Relaxed point defects in LaZnSbO (P4/nmm)

Each is one defect in a periodic cell, named by the atoms that it adds and removes. Nearby atoms may have rearranged, and its site needn't be the most stable one. Unless it was free, the lattice is the bulk crystal's, which may come from another functional.

Hf in place of one La atom (HfLa11O12Sb12Zn12, charge +1), loosely relaxed in r2SCAN:
48
Lattice="-4.2273 8.4547 0 0 -4.2273 -9.6045 -8.4547 -8.4547 0" pbc="T T T"
Zn -3.148 -5.266 -9.566
Zn -7.41 -1.059 -9.568
Zn -5.279 1.083 -9.562
Zn -9.495 -7.413 -9.494
Zn -7.463 -5.26 -9.536
Zn -3.114 -1.088 -9.485
Sb -9.379 -9.613 -7.856
Sb -5.293 -5.293 -7.914
Sb -9.605 -5.204 -7.864
Sb -9.575 -1.115 -7.919
Sb -5.285 -1.056 -7.882
Sb -5.225 3.258 -7.889
La -7.399 -7.404 -6.006
La -7.401 -3.176 -6.02
La -3.157 -3.185 -6.005
La -7.388 1.048 -5.995
La -3.155 1.041 -5.998
Hf -11.632 -3.171 -5.571
O -3.172 3.361 -4.854
O -9.519 -7.414 -4.821
O -5.318 -7.427 -4.839
O -3.135 -5.252 -4.825
O -7.43 -5.244 -4.838
O -9.719 -3.172 -4.844
O -5.293 -3.183 -4.838
O -11.627 -1.232 -4.845
O -7.42 -1.064 -4.835
O -3.127 -1.067 -4.833
O -5.26 1.057 -4.827
O -5.089 5.273 -4.813
La -5.291 -5.264 -3.687
La -5.287 -1.062 -3.678
La -9.513 -5.28 -3.635
La -9.507 -1.04 -3.637
La -1.078 -1.05 -3.62
La -5.296 3.158 -3.625
Sb -7.391 -7.41 -1.808
Sb -3.162 -3.166 -1.673
Sb -7.436 -3.135 -1.693
Sb -7.389 1.054 -1.706
Sb -3.178 1.078 -1.701
Sb -3.145 5.244 -1.619
Zn -7.398 -5.301 -0.09
Zn -9.537 1.054 -0.081
Zn -1.017 1.062 -0.094
Zn -5.303 -3.191 -0.014
Zn -11.63 -1.018 -0.046
Zn -5.285 1.058 -0.012

Hf in place of one La atom (HfLa11O12Sb12Zn12, charge -1), relaxed in r2SCAN:
48
Lattice="-4.2273 8.4547 0 0 -4.2273 -9.6045 -8.4547 -8.4547 0" pbc="T T T"
Zn -7.391 -9.51 -9.572
Zn -5.267 -3.216 -9.566
Zn -0.971 -3.231 -9.559
Zn -7.466 -5.326 -9.54
Zn -9.689 -7.623 -9.372
Zn -2.871 -0.948 -9.206
Sb -9.401 -1.061 -7.994
Sb -5.262 2.994 -8.047
Sb -5.282 -5.36 -7.937
Sb -9.591 -5.299 -7.92
Sb -5.266 -1.081 -7.942
Sb -9.05 -9.952 -7.571
La -3.165 1.051 -6.063
La -7.416 -7.418 -5.979
La -7.455 -3.162 -6.001
La -3.139 -3.181 -5.964
La -7.392 1.038 -6.002
Hf -11.739 -3.061 -5.268
O -7.437 -5.239 -4.85
O -5.325 -3.176 -4.868
O -9.681 -3.119 -4.851
O -3.229 3.328 -4.86
O -9.562 -7.38 -4.816
O -5.311 -7.411 -4.823
O -7.417 -1.056 -4.802
O -3.175 -1.036 -4.839
O -5.267 1.043 -4.812
O -7.38 3.166 -4.847
O -11.651 -1.079 -4.748
O -5.249 5.287 -4.743
La -5.32 -5.25 -3.7
La -5.297 -1.056 -3.68
La -9.541 -5.261 -3.65
La -9.504 -0.996 -3.584
La -5.319 3.13 -3.602
La -1.163 -0.954 -3.546
Sb -3.224 -3.151 -1.856
Sb -3.154 5.26 -1.924
Sb -7.38 -7.356 -1.749
Sb -7.369 1.038 -1.687
Sb -7.541 -3.19 -1.646
Sb -3.127 1.198 -1.579
Zn -5.243 5.164 -0.226
Zn -5.283 -3.214 -0.121
Zn -11.586 -1.119 -0.143
Zn -3.169 -1.1 -0.053
Zn -7.349 3.244 -0.094
Zn -9.518 1.027 -0.024

Hf in place of one La atom (HfLa11O12Sb12Zn12, atomic moments summing to 0.5 μB), loosely relaxed in r2SCAN:
48
Lattice="-4.2273 8.4547 0 0 -4.2273 -9.6045 -8.4547 -8.4547 0" pbc="T T T"
Zn -9.533 -7.456 -9.503
Zn -7.448 -5.315 -9.545
Zn -3.067 -0.992 -9.482
Sb -9.564 -5.265 -7.887
Sb -5.279 -5.31 -7.935
Sb -9.523 -1.076 -7.932
Sb -5.288 -1.047 -7.932
Sb -5.257 3.152 -7.947
Sb -9.389 -9.603 -7.837
La -7.396 -7.419 -5.988
La -7.423 -3.171 -6.009
La -3.131 -3.178 -6.003
La -7.391 1.05 -6.002
La -3.158 1.073 -5.998
Hf -11.649 -3.134 -5.373
O -5.297 -3.175 -4.868
O -9.526 -7.398 -4.81
O -5.304 -7.418 -4.824
O -7.423 -5.251 -4.847
O -3.145 -5.263 -4.837
O -9.652 -3.155 -4.822
O -11.632 -1.146 -4.804
O -7.41 -1.055 -4.825
O -3.151 -1.045 -4.843
O -5.272 1.054 -4.818
O -3.182 3.316 -4.831
O -5.176 5.287 -4.804
La -5.301 -5.257 -3.692
La -5.29 -1.054 -3.678
La -9.502 -5.285 -3.634
La -9.487 -1.015 -3.616
La -1.112 -1.007 -3.605
La -5.311 3.144 -3.624
Sb -7.389 -7.396 -1.759
Sb -3.186 -3.169 -1.797
Sb -7.432 -3.169 -1.707
Sb -7.395 1.052 -1.692
Sb -3.162 1.096 -1.671
Sb -3.143 5.255 -1.711
Zn -5.266 -3.212 -0.059
Zn -5.309 5.287 -0.075
Zn -7.395 -5.295 -0.024
Zn -11.613 -1.062 -0.035
Zn -3.151 -1.093 -0.01
Zn -9.527 1.041 -0.018
Zn -5.281 1.049 -0.009
Zn -1.013 1.048 -0.017
Zn -7.424 3.218 -0.009

Hf in place of one La atom (HfLa11O12Sb12Zn12, charge +1), relaxed in HSE06:
48
Lattice="-4.2273 8.4547 0 0 -4.2273 -9.6045 -8.4547 -8.4547 0" pbc="T T T"
Zn -7.448 -5.265 -9.552
Zn -3.146 -5.271 -9.577
Zn -7.411 -1.058 -9.576
Zn -5.275 1.072 -9.574
Zn -9.499 -7.408 -9.5
Zn -3.117 -1.077 -9.501
Sb -9.384 -9.615 -7.853
Sb -5.289 -5.288 -7.913
Sb -9.6 -5.203 -7.863
Sb -9.583 -1.115 -7.918
Sb -5.289 -1.063 -7.882
Sb -5.225 3.252 -7.89
La -7.402 -7.402 -5.985
La -7.394 -3.174 -6.006
La -3.158 -3.185 -5.998
La -7.389 1.049 -5.978
La -3.158 1.033 -5.988
Hf -11.631 -3.173 -5.555
O -9.526 -7.412 -4.816
O -5.321 -7.424 -4.83
O -7.428 -5.24 -4.837
O -3.135 -5.248 -4.824
O -9.721 -3.171 -4.827
O -5.29 -3.184 -4.837
O -11.628 -1.234 -4.834
O -7.417 -1.061 -4.83
O -3.129 -1.07 -4.835
O -5.262 1.054 -4.818
O -3.169 3.36 -4.845
O -5.09 5.274 -4.804
La -5.294 -5.259 -3.693
La -5.286 -1.065 -3.683
La -9.507 -5.283 -3.643
La -9.505 -1.033 -3.644
La -1.087 -1.043 -3.632
La -5.298 3.158 -3.633
Sb -7.393 -7.407 -1.807
Sb -3.152 -3.165 -1.691
Sb -7.445 -3.147 -1.702
Sb -7.39 1.052 -1.714
Sb -3.172 1.085 -1.711
Sb -3.143 5.253 -1.635
Zn -7.4 -5.298 -0.08
Zn -9.536 1.053 -0.074
Zn -1.023 1.056 -0.081
Zn -5.3 -3.187 -0.029
Zn -11.627 -1.03 -0.041
Zn -5.284 1.059 -0.022

Hf in place of one La atom (HfLa11O12Sb12Zn12, atomic moments summing to 0.5 μB), relaxed in HSE06:
48
Lattice="-4.2273 8.4547 0 0 -4.2273 -9.6045 -8.4547 -8.4547 0" pbc="T T T"
Zn -7.439 -5.322 -9.571
Zn -9.532 -7.446 -9.532
Zn -3.089 -0.996 -9.501
Sb -9.554 -5.266 -7.89
Sb -5.276 -5.31 -7.935
Sb -9.52 -1.07 -7.932
Sb -5.297 -1.045 -7.922
Sb -5.265 3.149 -7.939
Sb -9.408 -9.59 -7.837
La -7.4 -7.42 -5.979
La -7.418 -3.171 -5.993
La -3.135 -3.177 -5.99
La -7.391 1.053 -5.993
La -3.161 1.067 -5.992
Hf -11.647 -3.142 -5.359
O -5.297 -3.176 -4.861
O -9.53 -7.4 -4.805
O -5.309 -7.417 -4.824
O -7.42 -5.253 -4.842
O -3.143 -5.261 -4.839
O -9.654 -3.158 -4.804
O -11.63 -1.149 -4.804
O -7.408 -1.05 -4.824
O -3.148 -1.044 -4.844
O -5.273 1.054 -4.816
O -3.178 3.311 -4.82
O -5.176 5.283 -4.797
La -5.298 -5.255 -3.7
La -5.286 -1.054 -3.688
La -9.494 -5.292 -3.63
La -9.484 -1.006 -3.618
La -1.116 -1.007 -3.611
La -5.318 3.142 -3.624
Sb -3.18 -3.166 -1.81
Sb -7.391 -7.399 -1.748
Sb -7.429 -3.184 -1.721
Sb -7.396 1.05 -1.698
Sb -3.158 1.103 -1.678
Sb -3.142 5.266 -1.746
Zn -5.261 -3.203 -0.061
Zn -5.302 5.282 -0.079
Zn -7.395 -5.293 -0.011
Zn -11.616 -1.065 -0.021
Zn -3.147 -1.089 -0.022
Zn -9.528 1.044 -0.01
Zn -5.28 1.05 -0.006
Zn -1.023 1.046 -0.001
Zn -7.413 3.213 -0.02

Hf in place of one La atom (HfLa11O12Sb12Zn12, charge -1), loosely relaxed in HSE06:
48
Lattice="-4.2273 8.4547 0 0 -4.2273 -9.6045 -8.4547 -8.4547 0" pbc="T T T"
Zn -7.395 -9.513 -9.574
Zn -7.464 -5.345 -9.554
Zn -5.266 -3.205 -9.578
Zn -0.978 -3.23 -9.554
Zn -9.676 -7.6 -9.386
Zn -2.884 -0.958 -9.194
Sb -9.408 -1.058 -7.984
Sb -5.247 2.985 -8.048
Sb -5.275 -5.361 -7.944
Sb -9.585 -5.294 -7.911
Sb -5.29 -1.077 -7.929
Sb -9.052 -9.954 -7.56
La -3.165 1.053 -6.052
La -7.418 -7.416 -5.964
La -7.456 -3.159 -5.983
La -7.395 1.039 -5.99
La -3.14 -3.177 -5.949
Hf -11.742 -3.062 -5.255
O -5.326 -3.171 -4.863
O -3.23 3.327 -4.851
O -9.565 -7.378 -4.814
O -5.315 -7.41 -4.818
O -7.438 -5.237 -4.849
O -9.683 -3.117 -4.835
O -11.652 -1.076 -4.753
O -7.417 -1.052 -4.798
O -3.176 -1.032 -4.837
O -5.269 1.043 -4.813
O -7.378 3.166 -4.849
O -5.253 5.288 -4.74
La -9.546 -5.26 -3.657
La -5.319 -5.246 -3.712
La -5.298 -1.053 -3.689
La -9.51 -0.995 -3.591
La -1.163 -0.955 -3.554
La -5.32 3.131 -3.612
Sb -3.148 5.258 -1.952
Sb -3.216 -3.158 -1.867
Sb -7.38 -7.355 -1.756
Sb -7.542 -3.201 -1.66
Sb -7.368 1.037 -1.702
Sb -3.121 1.203 -1.583
Zn -5.225 5.172 -0.226
Zn -5.282 -3.212 -0.114
Zn -11.586 -1.14 -0.149
Zn -3.148 -1.11 -0.066
Zn -7.353 3.228 -0.091
Zn -9.519 1.035 -0.011

One interstitial H atom (HLa12O12Sb12Zn12, charge +1), loosely relaxed in r2SCAN:
49
Lattice="-4.2273 8.4547 0 0 -4.2273 -9.6045 -8.4547 -8.4547 0" pbc="T T T"
Zn -7.398 -9.602 -9.593
Zn -5.372 -7.418 -9.581
Zn -11.552 -5.273 -9.576
Zn -7.4 -5.251 -9.58
Zn -3.078 -1.118 -9.554
Zn -5.493 1.045 -9.516
Zn -9.332 -7.432 -9.247
Sb -5.253 -1.083 -7.966
Sb -5.267 3.18 -7.974
Sb -5.269 -5.28 -7.923
Sb -9.502 -5.227 -7.852
Sb -9.508 -1.1 -7.922
Sb -9.476 -9.631 -7.843
La -7.374 -7.435 -5.98
La -7.38 -3.194 -5.975
La -7.385 1.035 -5.989
La -3.166 1.028 -5.981
La -11.609 -3.201 -5.942
La -3.162 -3.208 -5.938
O -9.511 -7.449 -4.846
O -7.378 -5.298 -4.824
O -9.499 -3.198 -4.816
O -5.29 -3.201 -4.793
O -11.616 -1.07 -4.802
O -7.379 -1.058 -4.835
O -3.173 -1.064 -4.821
O -9.506 1.035 -4.843
O -5.285 1.03 -4.834
O -7.385 3.152 -4.822
O -3.169 3.154 -4.81
O -5.279 5.246 -4.745
La -9.5 -5.318 -3.698
La -5.296 -5.308 -3.666
La -9.499 -1.056 -3.693
La -5.296 -1.058 -3.666
La -1.07 -1.057 -3.666
La -5.296 3.136 -3.659
Sb -7.387 -7.441 -1.744
Sb -7.536 -3.198 -1.655
Sb -3.283 -3.187 -1.715
Sb -7.397 1.03 -1.731
Sb -3.173 1.055 -1.75
H -4.8 5.249 -1.654
Sb -11.321 -3.215 -1.637
Zn -9.507 1.032 -0.068
Zn -5.284 1.028 -0.075
Zn -1.059 1.032 -0.117
Zn -3.199 -1.031 -0.038
Zn -7.415 3.134 -0.008

One interstitial H atom (HLa12O12Sb12Zn12, charge -1), loosely relaxed in r2SCAN:
49
Lattice="-4.2273 8.4547 0 0 -4.2273 -9.6045 -8.4547 -8.4547 0" pbc="T T T"
Zn -5.319 -7.439 -9.569
Zn -9.476 -7.284 -9.573
Zn -3.206 -5.325 -9.6
Zn -5.241 -3.164 -9.595
Zn -9.535 -3.099 -9.558
Zn -11.615 -5.31 -9.483
Zn -7.365 -5.202 -9.486
Zn -3.125 -1.068 -9.545
Zn -7.43 -1.04 -9.483
Sb -9.406 -9.525 -7.939
Sb -5.239 -5.278 -7.85
Sb -5.251 -1.062 -7.877
Sb -9.574 -1.037 -7.881
Sb -5.312 3.134 -7.864
Sb -9.482 -5.243 -7.827
La -7.348 -7.422 -5.963
La -11.606 -3.162 -5.983
La -7.349 -3.147 -5.962
La -7.376 1.023 -5.955
La -3.143 1.022 -5.981
La -3.142 -3.184 -5.946
O -9.492 -7.458 -4.834
O -7.324 -5.267 -4.807
O -5.25 -3.173 -4.78
O -9.491 -3.15 -4.826
O -11.602 -1.062 -4.809
O -3.132 -1.052 -4.808
O -7.346 -1.039 -4.793
O -9.479 1.037 -4.778
O -5.26 1.036 -4.787
O -7.368 3.175 -4.781
O -3.174 3.17 -4.835
O -5.263 5.273 -4.793
La -9.493 -5.285 -3.725
La -5.258 3.165 -3.654
La -5.27 -5.275 -3.635
La -9.488 -1.07 -3.645
La -1.026 -1.056 -3.633
La -5.247 -1.042 -3.631
Sb -7.304 -7.551 -1.703
Sb -3.159 -3.208 -1.671
Sb -7.328 -3.006 -1.696
Sb -3.144 1.022 -1.674
H -9.552 -5.295 -1.565
Sb -7.377 1.081 -1.637
Sb -3.146 5.296 -1.644
Zn -8.129 -5.281 -0.698
Zn -1.026 0.927 -0.012
Zn -5.277 5.262 -0.008

One interstitial H atom (HLa12O12Sb12Zn12, atomic moments summing to 0.5 μB), relaxed in r2SCAN:
49
Lattice="-4.2273 8.4547 0 0 -4.2273 -9.6045 -8.4547 -8.4547 0" pbc="T T T"
Zn -3.176 -1.027 -9.468
Zn -11.613 -5.111 -9.422
Sb -9.465 -9.478 -7.908
Sb -9.434 -5.252 -7.923
Sb -5.291 -5.254 -7.925
Sb -9.497 -1.024 -7.949
Sb -5.342 -1.025 -7.907
Sb -5.329 3.187 -7.904
La -7.383 -7.368 -5.975
La -3.169 -3.16 -5.972
La -11.613 -3.141 -6.022
La -7.399 1.077 -5.966
La -3.162 1.058 -6.034
La -7.396 -3.159 -5.948
O -3.166 3.193 -4.956
O -7.391 -9.469 -4.841
O -9.521 -7.385 -4.832
O -5.292 -7.387 -4.808
O -7.381 -5.252 -4.809
O -3.18 -5.247 -4.83
O -9.537 -3.154 -4.817
O -5.287 -3.155 -4.814
O -1.043 -3.149 -4.835
O -7.394 -1.021 -4.811
O -3.167 -1.018 -4.839
O -5.279 1.063 -4.834
La -9.562 -5.27 -3.687
La -5.285 -5.249 -3.655
La -9.525 -1.028 -3.664
La -5.28 -1.018 -3.668
La -1.062 -1.023 -3.689
La -5.243 3.195 -3.703
H -3.192 3.647 -2.535
Sb -7.402 -7.399 -1.7
Sb -7.399 -3.153 -1.737
Sb -3.169 -3.144 -1.736
Sb -7.377 1.081 -1.75
Sb -3.168 1.113 -1.674
Sb -3.176 5.434 -1.648
Zn -5.284 -3.125 -0.052
Zn -7.364 -1.028 -0.053
Zn -9.47 1.083 -0.056
Zn -7.411 3.2 -0.05
Zn -7.379 -5.251 -0.031
Zn -9.49 -3.155 -0.031
Zn -3.186 -1.031 -0.025
Zn -5.306 1.097 -0.021
Zn -1.055 1.08 -0.006
Zn -5.31 5.304 -0.023
